Relaxed structures from a DFT study of these cases:
- Mg on In's site with added H near the interface of amorphous Al2O3 on bixbyite In2O3(001)
- Mg on In's site near the interface of amorphous Al2O3 on bixbyite In2O3(001)

They can include metastable forms and reference structures, such as a clean host or a free molecule. Learned potentials proposed many of the starting structures, and made any amorphous part.

A periodic cell (Al44HIn47MgO138), relaxed in r2SCAN:
231
Lattice="10.1571 0 0 0 10.1571 0 0 0 26.5713" pbc="T T T"
O 6.486 4.038 0.121
O 1.957 4.526 0.256
O 3.875 9.483 0.347
In 2.671 7.78 0.945
In 7.873 2.705 1.113
In 0.083 4.971 1.075
In 7.597 7.767 1.135
In 0.208 9.844 1.059
In 5.284 0.588 1.248
In 2.702 2.802 1.23
In 5.342 5.445 1.252
O 9.312 1.257 2.088
O 1.194 6.452 2.134
O 6.305 9.111 2.126
O 4.193 4.049 2.229
O 4 6.806 2.329
O 1.714 9.186 2.408
O 3.655 1.355 2.546
O 8.732 4.151 2.475
O 6.785 6.355 2.516
O 9.068 8.677 2.458
O 6.496 1.758 2.621
O 1.363 3.65 2.673
In 7.823 0.141 3.318
In 2.647 5.262 3.314
In 0.475 7.782 3.645
In 9.968 2.695 3.68
In 5.505 7.782 3.661
In 4.908 2.696 3.766
In 2.651 0.177 3.993
In 7.782 5.247 4.054
O 1.342 1.733 4.84
O 6.432 3.705 4.823
O 9.094 6.835 4.783
O 3.991 8.747 4.754
O 6.776 9.219 4.844
O 8.733 1.295 4.863
O 3.643 4.159 4.91
O 1.72 6.378 4.877
O 6.3 6.464 5.226
O 1.238 9.136 5.209
O 4.084 1.36 5.281
O 9.202 4.056 5.255
In 0.147 0.531 6.229
In 2.674 2.731 6.243
In 7.769 2.726 6.228
In 5.2 4.93 6.241
In 0.147 5.612 6.219
In 2.66 7.799 6.217
In 7.74 7.81 6.193
In 5.218 9.993 6.205
O 6.326 1.395 7.177
O 1.254 4.078 7.225
O 4.077 6.463 7.201
O 9.165 9.156 7.162
O 6.777 4.159 7.548
O 8.713 6.392 7.511
O 3.626 9.238 7.538
O 1.7 1.318 7.605
O 9.109 1.763 7.638
O 6.401 8.784 7.617
O 4.009 3.691 7.69
O 1.324 6.843 7.65
In 7.742 0.209 8.398
In 2.653 5.255 8.463
In 4.847 7.827 8.74
In 9.93 7.835 8.734
In 0.474 2.749 8.794
In 5.579 2.741 8.781
In 2.674 0.196 9.111
In 7.757 5.294 9.064
O 9.098 3.752 9.832
O 6.396 6.863 9.818
O 6.806 1.334 9.947
O 4.018 1.764 9.922
O 1.321 8.788 9.878
O 8.721 9.284 9.932
O 3.63 6.401 9.958
O 1.654 4.181 10.059
O 6.377 4.097 10.314
O 9.164 6.525 10.262
O 4.079 9.178 10.318
O 1.248 1.399 10.387
Mg 0.037 5.074 11.036
In 7.734 7.82 11.247
In 5.209 0.566 11.31
In 2.681 2.735 11.31
In 7.852 2.785 11.28
In 5.259 5.635 11.257
In 2.657 7.809 11.273
In 0.122 10.007 11.306
O 4.118 4.072 12.158
O 6.288 9.154 12.221
O 1.227 6.316 12.31
O 9.175 1.372 12.396
O 6.45 1.862 12.62
O 8.998 4.165 12.603
O 6.836 6.357 12.575
O 9.103 8.767 12.636
O 4.066 6.931 12.656
O 1.684 9.159 12.656
O 3.614 1.333 12.832
H 0.759 4.147 12.774
O 1.473 3.544 13.046
In 7.667 0.13 13.42
In 2.825 5.359 13.397
In 4.933 2.745 13.841
In 0.41 7.686 13.754
In 5.56 7.748 13.919
In 9.898 2.608 14.03
In 7.941 5.288 14.089
In 2.582 0.037 14.265
O 3.921 4.314 14.817
O 8.949 6.958 14.862
O 7.012 8.953 14.882
O 4.178 9.025 14.99
O 1.068 1.34 15.103
O 6.743 3.553 15.058
O 8.676 1.106 15.221
O 5.801 1.222 15.182
O 6.183 6.152 15.227
O 2.156 6.267 15.245
O 9.336 4.13 15.365
O 1.125 8.845 15.437
Al 7.236 1.983 15.794
Al 8.011 8.03 15.942
Al 0.017 0.108 16.117
Al 4.786 0.12 16.086
Al 6.04 4.734 16.213
O 3.357 1.15 16.265
Al 3.079 4.912 16.287
O 1.627 3.841 16.399
Al 1.681 7.301 16.648
Al 1.929 2.062 16.741
Al 0.079 4.75 16.727
O 9.149 9.02 16.928
O 4.659 4.074 17.119
O 0.137 6.48 17.201
O 7.463 4.858 17.382
O 7.066 7.586 17.357
O 0.641 1.049 17.545
O 7.299 2.045 17.556
O 2.873 6.111 17.632
O 5.589 9.882 17.578
O 1.472 8.492 18.019
O 9.778 3.913 18.317
Al 8.004 3.462 18.404
Al 7.586 6.296 18.397
Al 9.879 8.098 18.369
O 2.463 2.764 18.47
Al 4.187 3.189 18.558
Al 5.864 8.282 18.574
Al 6.518 0.797 18.718
O 4.15 7.992 18.977
Al 0.759 0.681 19.285
Al 2.604 8.704 19.349
O 5.02 1.798 19.379
Al 1.105 3.568 19.363
Al 3.385 6.218 19.388
O 6.207 6.578 19.398
O 8.902 6.923 19.446
O 6.823 9.389 19.601
O 9.748 9.506 19.617
O 6.942 3.896 19.719
O 4.293 4.555 19.655
O 2.464 0.255 19.767
O 7.726 1.429 20.038
O 0.31 2.172 20.175
O 1.887 4.853 20.272
O 2.112 7.305 20.289
Al 5.949 5.301 20.596
Al 8.241 9.818 20.662
Al 3.941 1.005 20.773
Al 6.499 2.554 20.914
O 4.297 6.26 21.212
Al 8.571 6.769 21.253
Al 3.692 4.235 21.418
O 3.107 2.469 21.511
Al 9.271 2.258 21.565
Al 1.668 6.157 21.636
O 5.546 1.215 21.734
O 7.314 5.664 21.735
O 5.453 3.934 21.785
O 7.903 8.358 21.798
O 3.747 9.492 21.774
O 9.177 0.527 22.018
O 10.058 6.11 21.999
O 7.766 2.938 22.107
Al 3.997 7.716 22.194
O 0.157 3.385 22.502
O 2.511 4.673 22.706
Al 1.837 2.854 22.817
O 1.498 0.972 22.942
O 2.403 7.351 22.856
Al 6.942 4.231 23.084
Al 2.942 10.153 23.201
Al 6.951 8.29 23.343
Al 0.012 0.077 23.402
Al 9.959 4.95 23.402
Al 5.739 1.186 23.479
O 5.226 7.738 23.488
O 0.115 8.572 23.951
O 6.909 10.02 23.979
O 4.116 0.923 24.122
O 6.171 2.73 24.165
O 8.436 4.666 24.17
O 6.127 5.389 24.166
O 7.955 7.371 24.436
Al 1.76 7.707 24.535
O 1.665 3.15 24.598
O 0.857 5.876 24.557
O 2.5 9.355 24.657
O 9.498 1.061 24.779
Al 4.836 6.363 24.886
Al 2.334 4.873 25.139
O 4.115 4.591 25.308
Al 7.492 5.791 25.264
Al 7.93 0.36 25.374
O 3.14 6.817 25.441
Al 9.453 7.773 25.393
Al 0.473 2.259 25.573
Al 5.277 3.279 25.574
Al 3.233 0.481 25.748
O 6.024 6.742 26.284
O 0.881 8.079 26.322
O 8.614 9.153 26.301
O 4.225 2.019 26.431
O 1.597 1.178 26.526
O 6.948 1.181 26.517
O 8.794 6.345 26.544
O 9.593 3.234 26.555

A periodic cell (Al44HIn47MgO138), relaxed in r2SCAN:
231
Lattice="10.1571 0 0 0 10.1571 0 0 0 26.5713" pbc="T T T"
O 6.496 4.04 0.115
O 1.965 4.519 0.255
O 3.887 9.479 0.341
In 2.683 7.775 0.946
In 7.882 2.702 1.113
In 0.093 4.967 1.076
In 7.61 7.763 1.138
In 0.22 9.837 1.059
In 5.296 0.58 1.247
In 2.715 2.796 1.23
In 5.356 5.441 1.254
O 9.323 1.249 2.084
O 1.21 6.445 2.131
O 6.318 9.104 2.129
O 4.211 4.039 2.224
O 4.016 6.8 2.329
O 1.73 9.177 2.404
O 3.671 1.347 2.542
O 8.748 4.142 2.473
O 6.803 6.345 2.519
O 9.084 8.666 2.459
O 6.513 1.749 2.62
O 1.379 3.643 2.672
In 7.838 0.129 3.321
In 2.668 5.251 3.313
In 0.493 7.771 3.646
In 9.991 2.677 3.678
In 5.531 7.766 3.668
In 4.928 2.687 3.765
In 2.675 0.161 3.99
In 7.804 5.232 4.057
O 1.365 1.71 4.83
O 6.458 3.686 4.828
O 9.118 6.818 4.793
O 4.015 8.73 4.751
O 6.806 9.194 4.849
O 8.761 1.273 4.863
O 3.671 4.147 4.904
O 1.742 6.365 4.871
O 9.225 4.039 5.246
O 6.332 6.445 5.234
O 1.263 9.117 5.205
O 4.113 1.34 5.276
In 0.172 0.503 6.231
In 2.7 2.712 6.231
In 7.804 2.705 6.226
In 5.239 4.906 6.247
In 0.173 5.592 6.216
In 2.684 7.779 6.213
In 7.772 7.784 6.212
In 5.246 9.972 6.204
O 6.368 1.364 7.168
O 1.278 4.052 7.194
O 4.109 6.442 7.197
O 9.203 9.12 7.18
O 8.745 6.353 7.54
O 3.657 9.208 7.532
O 1.73 1.294 7.588
O 9.138 1.74 7.641
O 6.834 4.134 7.561
O 1.352 6.823 7.642
O 6.428 8.761 7.621
O 4.05 3.667 7.67
In 7.781 0.174 8.404
In 2.683 5.24 8.44
In 4.883 7.798 8.742
In 0.505 2.735 8.786
In 5.622 2.709 8.752
In 9.951 7.759 8.77
In 2.681 0.152 9.091
In 7.828 5.234 9.115
O 6.44 6.827 9.816
O 6.824 1.293 9.946
O 4.071 1.705 9.867
O 9.148 3.677 9.916
O 1.335 8.749 9.879
O 8.74 9.221 9.938
O 1.729 4.145 9.989
O 3.654 6.387 9.958
O 6.365 4.067 10.31
O 9.226 6.429 10.341
O 4.09 9.146 10.311
O 1.275 1.359 10.362
In 2.808 2.723 11.212
In 5.273 5.633 11.25
In 5.226 0.517 11.303
In 7.803 2.748 11.299
Mg 0.097 4.917 11.255
In 2.665 7.795 11.27
In 7.768 7.769 11.263
In 0.131 9.979 11.3
H 0.627 2.653 11.942
O 4.112 4.088 12.177
O 6.308 9.126 12.218
O 9.18 1.353 12.377
O 1.229 6.285 12.365
O 1.139 3.26 12.515
O 6.423 1.819 12.641
O 6.793 6.382 12.6
O 9.111 8.749 12.648
O 8.771 4.121 12.677
O 4.055 6.93 12.66
O 1.68 9.135 12.658
O 3.627 1.304 12.796
In 7.682 0.117 13.41
In 2.813 5.377 13.382
In 0.4 7.677 13.784
In 4.897 2.715 13.857
In 5.53 7.778 13.921
In 9.841 2.707 14.034
In 7.845 5.311 14.127
In 2.544 0.07 14.248
O 3.645 4.137 14.781
O 8.898 6.973 14.879
O 6.987 8.972 14.891
O 4.136 9.04 14.988
O 1.034 1.406 15.086
O 6.674 3.561 15.094
O 8.645 1.136 15.213
O 5.755 1.226 15.21
O 6.029 6.118 15.223
O 2.147 6.302 15.247
O 9.279 4.181 15.4
O 1.088 8.888 15.435
Al 7.195 1.986 15.797
Al 8.004 8.078 15.956
Al 4.735 0.123 16.099
Al 10.141 0.156 16.103
O 3.306 1.152 16.27
Al 6.029 4.746 16.272
Al 3.013 4.916 16.28
O 1.547 3.875 16.442
Al 1.889 2.092 16.728
Al 1.669 7.325 16.661
Al 0.019 4.789 16.765
O 9.127 9.065 16.939
O 4.599 4.094 17.086
O 0.106 6.523 17.208
O 7.047 7.589 17.346
O 7.448 4.874 17.406
O 0.61 1.08 17.54
O 7.271 2.058 17.559
O 2.83 6.118 17.635
O 5.555 9.884 17.585
O 1.461 8.519 18.022
Al 7.983 3.461 18.425
O 9.741 3.948 18.354
Al 7.585 6.322 18.409
Al 9.867 8.132 18.372
O 2.439 2.779 18.467
Al 4.16 3.202 18.546
Al 5.842 8.288 18.575
Al 6.493 0.805 18.717
O 4.13 7.988 18.977
Al 0.751 0.702 19.278
O 4.997 1.811 19.369
Al 1.089 3.586 19.365
Al 3.344 6.218 19.389
O 6.202 6.595 19.402
Al 2.593 8.717 19.358
O 8.895 6.953 19.454
O 4.282 4.566 19.643
O 6.812 9.398 19.595
O 9.738 9.531 19.618
O 6.912 3.907 19.722
O 2.453 0.27 19.765
O 7.707 1.444 20.029
O 0.3 2.188 20.176
O 1.882 4.873 20.265
O 2.089 7.322 20.294
Al 5.935 5.315 20.596
Al 8.229 9.833 20.66
Al 3.929 1.018 20.769
Al 6.486 2.567 20.916
O 4.281 6.264 21.211
Al 8.564 6.784 21.259
Al 3.684 4.248 21.415
O 3.099 2.482 21.506
Al 9.268 2.27 21.571
Al 1.66 6.171 21.644
O 5.536 1.224 21.729
O 7.305 5.676 21.732
O 5.442 3.946 21.787
O 7.895 8.372 21.799
O 3.74 9.497 21.767
O 9.165 0.539 22.018
O 10.05 6.117 22.004
O 7.76 2.952 22.099
Al 3.993 7.722 22.195
O 0.154 3.392 22.507
O 2.501 4.681 22.702
Al 1.834 2.859 22.817
O 1.494 0.974 22.936
O 2.401 7.359 22.86
Al 6.938 4.24 23.082
Al 2.938 10.156 23.199
Al 6.948 8.297 23.346
Al 0.008 0.081 23.397
Al 9.957 4.957 23.406
Al 5.737 1.191 23.475
O 5.223 7.745 23.487
O 0.114 8.576 23.949
O 6.907 10.027 23.979
O 4.114 0.927 24.116
O 6.17 2.735 24.159
O 8.432 4.671 24.168
O 6.127 5.398 24.164
O 7.955 7.375 24.434
Al 1.761 7.712 24.541
O 1.671 3.148 24.597
O 0.858 5.877 24.56
O 2.501 9.359 24.656
O 9.501 1.062 24.778
Al 4.837 6.365 24.889
Al 2.337 4.872 25.14
O 4.119 4.592 25.304
Al 7.492 5.793 25.266
Al 7.934 0.361 25.373
O 3.142 6.818 25.442
Al 9.454 7.775 25.391
Al 0.48 2.257 25.573
Al 5.281 3.279 25.573
Al 3.24 0.481 25.747
O 6.028 6.743 26.285
O 0.885 8.078 26.319
O 8.618 9.154 26.302
O 4.234 2.016 26.428
O 1.605 1.176 26.525
O 6.952 1.184 26.514
O 8.799 6.345 26.541
O 9.599 3.234 26.551

A periodic cell (Al44HIn47MgO138), relaxed in r2SCAN:
231
Lattice="10.1571 0 0 0 10.1571 0 0 0 26.5713" pbc="T T T"
O 6.491 4.029 0.123
O 1.964 4.529 0.249
O 3.88 9.477 0.343
In 2.678 7.771 0.939
In 7.878 2.697 1.111
In 0.09 4.968 1.066
In 7.604 7.758 1.132
In 0.215 9.832 1.058
In 5.292 0.579 1.242
In 2.708 2.798 1.218
In 5.349 5.438 1.248
O 9.317 1.242 2.085
O 1.194 6.444 2.139
O 6.314 9.101 2.126
O 4.201 4.04 2.222
O 4.009 6.798 2.326
O 1.72 9.171 2.407
O 3.663 1.347 2.536
O 8.742 4.143 2.478
O 6.796 6.343 2.524
O 9.074 8.655 2.473
O 6.506 1.745 2.619
O 1.371 3.643 2.663
In 7.829 0.126 3.319
In 2.656 5.25 3.306
In 9.979 2.686 3.668
In 0.481 7.768 3.657
In 5.525 7.766 3.661
In 4.917 2.685 3.756
In 2.666 0.161 3.98
In 7.796 5.23 4.06
O 4.01 8.729 4.746
O 1.357 1.72 4.816
O 6.445 3.686 4.821
O 9.109 6.814 4.848
O 8.745 1.288 4.853
O 3.657 4.145 4.899
O 1.731 6.362 4.873
O 6.793 9.195 4.851
O 6.327 6.443 5.244
O 1.258 9.12 5.21
O 4.099 1.338 5.269
O 9.211 4.045 5.263
In 0.166 0.531 6.205
In 2.692 2.709 6.227
In 7.78 2.701 6.226
In 5.218 4.9 6.24
In 0.172 5.585 6.234
In 2.692 7.775 6.202
In 7.74 7.78 6.223
In 5.228 9.973 6.204
O 9.173 9.154 7.125
O 6.337 1.371 7.175
O 1.277 4.054 7.2
O 4.098 6.437 7.197
O 6.812 4.138 7.545
O 3.643 9.209 7.537
O 1.719 1.289 7.581
O 9.121 1.732 7.634
O 1.355 6.825 7.637
O 6.41 8.758 7.624
O 4.04 3.659 7.665
O 8.778 6.405 7.676
In 7.75 0.183 8.396
In 2.689 5.222 8.459
In 10.002 7.894 8.655
In 0.499 2.722 8.786
In 5.58 2.701 8.782
In 4.854 7.796 8.756
In 2.682 0.169 9.108
In 7.771 5.206 9.11
O 6.417 6.833 9.825
O 6.81 1.273 9.949
O 4.019 1.735 9.917
O 9.141 3.68 9.877
O 1.315 8.742 9.881
O 8.731 9.143 9.893
O 1.725 4.115 9.986
O 3.643 6.383 9.96
O 6.361 4.061 10.303
O 4.071 9.15 10.322
O 1.251 1.336 10.35
O 9.002 6.235 10.707
In 5.174 0.559 11.335
In 2.676 2.683 11.341
In 7.824 2.74 11.289
Mg 0.287 4.746 11.343
In 5.242 5.607 11.288
In 2.661 7.787 11.307
In 7.625 7.891 11.282
In 0.116 9.996 11.322
H 8.599 5.715 11.442
O 4.146 4.027 12.162
O 1.223 6.388 12.292
O 6.237 9.172 12.261
O 9.178 1.379 12.381
O 6.428 1.841 12.626
O 8.787 4.181 12.608
O 6.787 6.383 12.604
O 9.063 8.787 12.63
O 1.669 9.181 12.649
O 1.371 3.618 12.743
O 4.024 6.87 12.688
O 3.625 1.295 12.841
In 2.703 5.255 13.36
In 7.654 0.159 13.457
In 0.388 7.699 13.751
In 4.919 2.745 13.856
In 10.004 2.753 13.903
In 5.493 7.735 13.954
In 7.874 5.301 14.147
In 2.552 0.053 14.276
O 3.817 4.261 14.8
O 8.916 6.98 14.861
O 6.972 8.952 14.884
O 4.145 9.036 15.013
O 1.061 1.406 15.074
O 6.711 3.571 15.086
O 8.678 1.124 15.206
O 5.811 1.231 15.191
O 2.118 6.281 15.23
O 9.331 4.152 15.346
O 6.11 6.146 15.259
O 1.089 8.886 15.418
Al 7.254 2.006 15.788
Al 8.003 8.069 15.944
Al 4.778 0.138 16.086
Al 10.135 0.17 16.081
O 3.35 1.173 16.262
Al 6.027 4.739 16.259
Al 3.05 4.936 16.268
O 1.6 3.869 16.412
Al 1.663 7.319 16.636
Al 1.914 2.089 16.716
Al 0.056 4.775 16.72
O 9.136 9.061 16.922
O 4.628 4.089 17.113
O 0.112 6.509 17.196
O 7.465 4.872 17.392
O 7.068 7.602 17.357
O 0.63 1.075 17.524
O 7.302 2.061 17.555
O 2.859 6.131 17.621
O 5.58 9.895 17.58
O 1.466 8.511 18.006
O 9.768 3.939 18.32
Al 8.004 3.471 18.412
Al 7.593 6.317 18.398
Al 9.869 8.129 18.353
O 2.449 2.773 18.467
Al 4.168 3.197 18.551
Al 5.86 8.296 18.569
Al 6.517 0.81 18.712
O 4.148 8.001 18.973
Al 0.76 0.701 19.262
Al 2.598 8.714 19.337
O 5.016 1.814 19.377
Al 1.097 3.583 19.355
Al 3.387 6.233 19.373
O 6.207 6.589 19.394
O 8.903 6.948 19.448
O 4.287 4.566 19.648
O 6.822 9.403 19.598
O 9.746 9.529 19.607
O 6.935 3.907 19.72
O 2.462 0.264 19.759
O 7.724 1.443 20.036
O 0.305 2.184 20.165
O 1.885 4.854 20.281
O 2.109 7.313 20.277
Al 5.945 5.31 20.591
Al 8.242 9.83 20.654
Al 3.937 1.013 20.765
Al 6.491 2.564 20.91
O 4.295 6.268 21.207
Al 8.57 6.78 21.249
Al 3.683 4.246 21.411
O 3.105 2.476 21.509
Al 9.267 2.265 21.554
Al 1.665 6.168 21.626
O 5.543 1.221 21.73
O 7.311 5.676 21.734
O 5.447 3.944 21.783
O 7.904 8.368 21.796
O 3.746 9.498 21.77
O 9.174 0.535 22.015
O 10.056 6.118 21.996
O 7.762 2.947 22.101
Al 3.997 7.723 22.188
O 0.155 3.388 22.499
O 2.512 4.677 22.715
Al 1.835 2.857 22.813
O 2.402 7.356 22.849
O 1.498 0.974 22.942
Al 6.941 4.238 23.076
Al 2.943 0 23.197
Al 6.952 8.293 23.338
Al 0.011 0.08 23.395
Al 9.961 4.955 23.394
Al 5.741 1.188 23.473
O 5.227 7.74 23.486
O 0.117 8.576 23.95
O 6.91 10.021 23.978
O 4.119 0.923 24.12
O 6.174 2.732 24.162
O 8.438 4.67 24.165
O 6.129 5.392 24.166
O 7.957 7.376 24.435
Al 1.763 7.709 24.528
O 1.666 3.148 24.597
O 0.855 5.881 24.556
O 2.504 9.354 24.652
O 9.5 1.057 24.779
Al 4.839 6.366 24.883
Al 2.338 4.872 25.126
O 4.121 4.593 25.312
Al 7.498 5.794 25.256
Al 7.934 0.354 25.372
O 3.143 6.818 25.434
Al 9.459 7.771 25.388
Al 0.476 2.253 25.569
Al 5.281 3.277 25.571
Al 3.239 0.476 25.743
O 6.03 6.741 26.286
O 0.885 8.077 26.323
O 8.62 9.148 26.305
O 4.232 2.014 26.428
O 1.603 1.174 26.524
O 6.953 1.174 26.516
O 8.798 6.341 26.541
O 9.599 3.228 26.556

A periodic cell (Al44HIn47MgO138), relaxed in r2SCAN:
231
Lattice="10.1571 0 0 0 10.1571 0 0 0 26.5713" pbc="T T T"
O 6.499 4.041 0.114
O 1.964 4.52 0.249
O 3.888 9.48 0.339
In 2.685 7.774 0.933
In 7.885 2.704 1.108
In 0.092 4.97 1.065
In 7.605 7.764 1.133
In 0.219 9.837 1.052
In 5.298 0.581 1.241
In 2.713 2.797 1.222
In 5.354 5.445 1.246
O 9.327 1.25 2.087
O 1.209 6.444 2.124
O 6.317 9.107 2.132
O 4.213 4.041 2.215
O 4.015 6.804 2.326
O 1.731 9.177 2.399
O 3.675 1.349 2.539
O 8.75 4.144 2.475
O 6.799 6.347 2.52
O 9.082 8.669 2.457
O 6.519 1.753 2.617
O 1.383 3.643 2.672
In 7.84 0.133 3.315
In 2.669 5.256 3.3
In 0.495 7.773 3.633
In 4.94 2.691 3.75
In 9.992 2.681 3.675
In 5.527 7.769 3.666
In 2.68 0.156 3.98
In 7.803 5.237 4.056
O 1.368 1.703 4.82
O 6.46 3.686 4.838
O 9.118 6.829 4.788
O 4.016 8.732 4.76
O 6.801 9.208 4.849
O 8.76 1.275 4.868
O 3.684 4.153 4.887
O 1.748 6.37 4.862
O 9.22 4.043 5.25
O 6.334 6.452 5.237
O 1.26 9.114 5.2
O 4.134 1.338 5.263
In 0.168 0.494 6.219
In 2.729 2.706 6.191
In 7.802 2.7 6.231
In 5.235 4.91 6.239
In 0.175 5.603 6.194
In 2.68 7.781 6.214
In 7.772 7.815 6.2
In 5.247 9.974 6.219
O 1.308 4.058 7.135
O 6.373 1.366 7.195
O 4.107 6.443 7.2
O 9.196 9.14 7.2
O 8.728 6.373 7.519
O 3.645 9.213 7.543
O 1.77 1.265 7.551
O 6.834 4.131 7.578
O 1.338 6.813 7.635
O 6.42 8.76 7.634
O 9.153 1.769 7.654
O 4.06 3.66 7.659
In 7.776 0.179 8.446
In 2.693 5.242 8.442
In 0.621 2.71 8.675
In 5.584 2.69 8.789
In 9.946 7.736 8.787
In 4.843 7.819 8.76
In 2.671 0.148 9.124
In 7.675 5.372 9.06
O 4.013 1.729 9.929
O 1.705 4.126 9.936
O 6.379 6.868 9.856
O 1.312 8.736 9.887
O 6.784 1.294 9.982
O 3.639 6.385 9.965
O 8.716 9.162 9.951
O 9.373 3.26 10.229
O 6.429 4.102 10.29
O 9.164 6.277 10.293
O 4.055 9.14 10.337
O 1.246 1.337 10.353
H 9.881 2.626 10.778
In 2.661 2.705 11.328
In 5.222 5.619 11.305
In 7.743 7.746 11.311
In 2.636 7.782 11.314
In 0.111 9.97 11.327
In 5.158 0.508 11.355
In 7.653 2.755 11.427
Mg 0.139 4.896 11.362
O 4.153 4.016 12.159
O 6.279 9.114 12.235
O 1.184 6.403 12.307
O 9.155 1.35 12.392
O 6.771 6.358 12.616
O 6.357 1.768 12.701
O 1.322 3.64 12.704
O 8.734 4.136 12.666
O 3.994 6.858 12.699
O 9.091 8.73 12.655
O 1.663 9.174 12.669
O 3.584 1.296 12.846
In 2.665 5.245 13.348
In 7.671 0.095 13.447
In 0.404 7.684 13.811
In 4.859 2.716 13.906
In 9.981 2.757 13.91
In 5.482 7.738 13.945
In 7.855 5.301 14.164
In 2.528 0.058 14.289
O 3.752 4.246 14.796
O 8.896 6.976 14.889
O 6.95 8.948 14.901
O 4.125 9.031 15.015
O 1.034 1.419 15.086
O 6.683 3.563 15.095
O 8.649 1.107 15.211
O 5.765 1.236 15.242
O 2.079 6.293 15.23
O 6.074 6.139 15.261
O 9.311 4.149 15.37
O 1.076 8.901 15.449
Al 7.228 1.994 15.792
Al 7.984 8.07 15.962
Al 4.744 0.122 16.11
Al 10.106 0.178 16.096
O 3.312 1.159 16.273
Al 6.016 4.738 16.27
Al 3.024 4.939 16.27
O 1.577 3.876 16.433
Al 1.886 2.092 16.727
Al 0.034 4.78 16.738
Al 1.651 7.323 16.657
O 9.116 9.062 16.939
O 4.603 4.09 17.107
O 0.099 6.513 17.215
O 7.448 4.872 17.402
O 7.046 7.596 17.368
O 0.604 1.081 17.537
O 7.29 2.055 17.561
O 2.845 6.138 17.621
O 5.553 9.885 17.6
O 1.453 8.514 18.025
O 9.75 3.943 18.338
Al 7.99 3.466 18.418
Al 7.58 6.315 18.411
Al 9.856 8.13 18.367
O 2.434 2.771 18.475
Al 4.154 3.198 18.551
Al 5.844 8.291 18.585
Al 6.502 0.807 18.717
O 4.132 7.994 18.989
Al 0.747 0.7 19.272
O 5.003 1.815 19.378
Al 1.084 3.583 19.363
Al 3.366 6.23 19.381
O 6.196 6.59 19.409
Al 2.586 8.714 19.356
O 8.89 6.949 19.459
O 4.277 4.567 19.647
O 6.811 9.401 19.607
O 9.735 9.529 19.62
O 6.922 3.907 19.725
O 2.45 0.267 19.768
O 7.711 1.442 20.04
O 0.295 2.184 20.176
O 1.877 4.857 20.283
O 2.094 7.312 20.29
Al 5.934 5.308 20.599
Al 8.229 9.83 20.663
Al 3.927 1.016 20.768
Al 6.482 2.564 20.913
O 4.281 6.261 21.217
Al 8.56 6.78 21.259
Al 3.675 4.248 21.414
O 3.096 2.478 21.511
Al 9.258 2.265 21.564
Al 1.656 6.167 21.637
O 5.533 1.221 21.732
O 7.301 5.673 21.74
O 5.437 3.942 21.787
O 7.895 8.368 21.803
O 3.739 9.495 21.771
O 9.162 0.536 22.023
O 10.047 6.115 22.005
O 7.754 2.948 22.104
Al 3.99 7.72 22.192
O 0.147 3.386 22.509
O 2.501 4.677 22.718
Al 1.829 2.854 22.814
O 1.492 0.971 22.939
O 2.396 7.356 22.857
Al 6.935 4.239 23.08
Al 2.937 10.155 23.198
Al 6.945 8.293 23.345
Al 0.006 0.078 23.397
Al 9.954 4.953 23.402
Al 5.735 1.189 23.475
O 5.22 7.741 23.489
O 0.112 8.573 23.95
O 6.903 10.023 23.982
O 4.113 0.923 24.119
O 6.169 2.732 24.163
O 8.431 4.668 24.17
O 6.123 5.392 24.169
O 7.951 7.372 24.437
Al 1.758 7.71 24.535
O 1.671 3.142 24.597
O 0.852 5.876 24.562
O 2.498 9.357 24.657
O 9.5 1.057 24.782
Al 4.835 6.369 24.885
Al 2.334 4.866 25.127
O 4.117 4.595 25.312
Al 7.491 5.789 25.264
Al 7.932 0.357 25.372
O 3.14 6.822 25.441
Al 9.453 7.771 25.389
Al 0.479 2.252 25.57
Al 5.281 3.283 25.571
Al 3.241 0.48 25.744
O 6.026 6.747 26.285
O 0.881 8.078 26.321
O 8.616 9.15 26.302
O 4.236 2.017 26.428
O 1.605 1.175 26.527
O 6.957 1.181 26.519
O 8.796 6.342 26.543
O 9.602 3.231 26.552
